Relaxed surfaces of RhAsSe (Pbca)

Miller indices refer to the conventional cell with roughly a = 6.0 Å, b = 6.0 Å, c = 11.9 Å. A slab's termination, or an adsorbate's site, needn't be the most stable one. Unless it was free, the lattice is the bulk crystal's, which may come from another functional.

A (001) slab with O added as an adsorbate (8 As, 1 O, 8 Rh and 8 Se atoms), relaxed in r2SCAN+rVV10 with the first 16 atoms held:
25
Lattice="5.9545 0 0 0 5.99 0 0 0 24.6204" pbc="T T F"
Se 5.255 1.172 5.865
Se 3.677 4.167 5.865
Rh 2.992 1.943 6.71
Rh 5.94 4.938 6.71
As 0.697 2.639 7.238
As 2.28 5.634 7.238
As 3.692 2.695 8.84
As 5.239 5.69 8.84
Rh 5.927 1.952 9.468
Rh 3.005 4.947 9.468
Se 2.257 1.232 10.19
Se 0.72 4.227 10.19
Se 5.234 1.763 11.93
Se 3.698 4.758 11.93
Rh 2.949 1.043 12.652
Rh 0.028 4.038 12.652
As 0.732 0.301 13.277
As 2.256 3.275 13.277
As 3.798 0.211 14.799
As 5.25 3.339 14.869
Rh 0.031 1.044 15.395
Rh 2.959 4.014 15.391
Se 0.675 4.832 16.245
O 3.286 0.842 16.437
Se 1.98 2.096 16.551

A (001) slab with O added as an adsorbate (8 As, 1 O, 8 Rh and 8 Se atoms), relaxed in r2SCAN+rVV10 with the first 16 atoms held:
25
Lattice="5.9545 0 0 0 5.99 0 0 0 24.6204" pbc="T T F"
Se 5.255 1.172 5.865
Se 3.677 4.167 5.865
Rh 2.992 1.943 6.71
Rh 5.94 4.938 6.71
As 0.697 2.639 7.238
As 2.28 5.634 7.238
As 3.692 2.695 8.84
As 5.239 5.69 8.84
Rh 5.927 1.952 9.468
Rh 3.005 4.947 9.468
Se 2.257 1.232 10.19
Se 0.72 4.227 10.19
Se 5.234 1.763 11.93
Se 3.698 4.758 11.93
Rh 2.949 1.043 12.652
Rh 0.028 4.038 12.652
As 0.7 0.286 13.291
As 2.279 3.296 13.314
As 3.757 0.354 14.81
As 5.358 3.319 14.886
Rh 0.009 0.966 15.431
Rh 3.071 4.078 15.429
Se 0.751 4.748 16.286
Se 2.952 1.969 16.546
O 1.326 1.534 16.91

A (001) slab with O added as an adsorbate (8 As, 1 O, 8 Rh and 8 Se atoms), relaxed in r2SCAN+rVV10 with the first 16 atoms held:
25
Lattice="5.9545 0 0 0 5.99 0 0 0 24.6204" pbc="T T F"
Se 5.255 1.172 5.865
Se 3.677 4.167 5.865
Rh 2.992 1.943 6.71
Rh 5.94 4.938 6.71
As 0.697 2.639 7.238
As 2.28 5.634 7.238
As 3.692 2.695 8.84
As 5.239 5.69 8.84
Rh 5.927 1.952 9.468
Rh 3.005 4.947 9.468
Se 2.257 1.232 10.19
Se 0.72 4.227 10.19
Se 5.234 1.763 11.93
Se 3.698 4.758 11.93
Rh 2.949 1.043 12.652
Rh 0.028 4.038 12.652
As 0.734 0.29 13.261
As 2.244 3.304 13.27
As 3.653 0.519 14.887
As 5.118 3.751 15.003
Rh 0.047 1.149 15.367
Rh 2.838 4.223 15.384
Se 2.254 1.962 16.235
Se 0.708 5.1 16.257
O 5.253 2.664 16.399

A (001) slab with O added as an adsorbate (8 As, 1 O, 8 Rh and 8 Se atoms), relaxed in r2SCAN+rVV10 with the first 16 atoms held:
25
Lattice="5.9545 0 0 0 5.99 0 0 0 24.6204" pbc="T T F"
Se 5.255 1.172 5.865
Se 3.677 4.167 5.865
Rh 2.992 1.943 6.71
Rh 5.94 4.938 6.71
As 0.697 2.639 7.238
As 2.28 5.634 7.238
As 3.692 2.695 8.84
As 5.239 5.69 8.84
Rh 5.927 1.952 9.468
Rh 3.005 4.947 9.468
Se 2.257 1.232 10.19
Se 0.72 4.227 10.19
Se 5.234 1.763 11.93
Se 3.698 4.758 11.93
Rh 2.949 1.043 12.652
Rh 0.028 4.038 12.652
As 0.717 0.304 13.26
As 2.254 3.294 13.276
As 3.664 0.356 14.887
As 5.208 3.311 14.868
Rh 0.009 1.045 15.396
Rh 2.953 4.033 15.414
Se 0.732 4.834 16.123
Se 2.255 1.819 16.257
O 0.5 4.737 17.752

A (001) slab (8 As, 8 Rh and 8 Se atoms), relaxed in r2SCAN+rVV10 with the first 16 atoms held:
24
Lattice="5.9545 0 0 0 5.99 0 0 0 24.6204" pbc="T T F"
Se 5.255 1.172 5.865
Se 3.677 4.167 5.865
Rh 2.992 1.943 6.71
Rh 5.94 4.938 6.71
As 0.697 2.639 7.238
As 2.28 5.634 7.238
As 3.692 2.695 8.84
As 5.239 5.69 8.84
Rh 5.927 1.952 9.468
Rh 3.005 4.947 9.468
Se 2.257 1.232 10.19
Se 0.72 4.227 10.19
Se 5.234 1.763 11.93
Se 3.698 4.758 11.93
Rh 2.949 1.043 12.652
Rh 0.028 4.038 12.652
As 0.714 0.301 13.278
As 2.263 3.295 13.277
As 3.674 0.36 14.883
As 5.256 3.355 14.882
Rh 0.014 1.056 15.408
Rh 2.962 4.05 15.407
Se 2.276 1.828 16.248
Se 0.701 4.823 16.247

A (001) slab (8 As, 8 Rh and 8 Se atoms), relaxed in HSE06+D4 with the first 16 atoms held:
24
Lattice="5.9545 0 0 0 5.99 0 0 0 24.6204" pbc="T T F"
Se 5.255 1.172 5.865
Se 3.677 4.167 5.865
Rh 2.992 1.943 6.71
Rh 5.94 4.938 6.71
As 0.697 2.639 7.238
As 2.28 5.634 7.238
As 3.692 2.695 8.84
As 5.239 5.69 8.84
Rh 5.927 1.952 9.468
Rh 3.005 4.947 9.468
Se 2.257 1.232 10.19
Se 0.72 4.227 10.19
Se 5.234 1.763 11.93
Se 3.698 4.758 11.93
Rh 2.949 1.043 12.652
Rh 0.028 4.038 12.652
As 0.714 0.303 13.256
As 2.263 3.298 13.256
As 3.681 0.376 14.846
As 5.251 3.371 14.846
Rh 0.018 1.076 15.368
Rh 2.96 4.071 15.368
Se 2.272 1.85 16.164
Se 0.706 4.845 16.164

A (001) slab with O added as an adsorbate (8 As, 1 O, 8 Rh and 8 Se atoms), relaxed in HSE06+D4 with the first 16 atoms held:
25
Lattice="5.9545 0 0 0 5.99 0 0 0 24.6204" pbc="T T F"
Se 5.255 1.172 5.865
Se 3.677 4.167 5.865
Rh 2.992 1.943 6.71
Rh 5.94 4.938 6.71
As 0.697 2.639 7.238
As 2.28 5.634 7.238
As 3.692 2.695 8.84
As 5.239 5.69 8.84
Rh 5.927 1.952 9.468
Rh 3.005 4.947 9.468
Se 2.257 1.232 10.19
Se 0.72 4.227 10.19
Se 5.234 1.763 11.93
Se 3.698 4.758 11.93
Rh 2.949 1.043 12.652
Rh 0.028 4.038 12.652
As 0.732 0.302 13.252
As 2.257 3.279 13.257
As 3.808 0.224 14.76
As 5.248 3.35 14.831
Rh 0.033 1.056 15.35
Rh 2.963 4.036 15.349
Se 0.688 4.844 16.157
O 3.271 0.872 16.369
Se 1.982 2.111 16.457
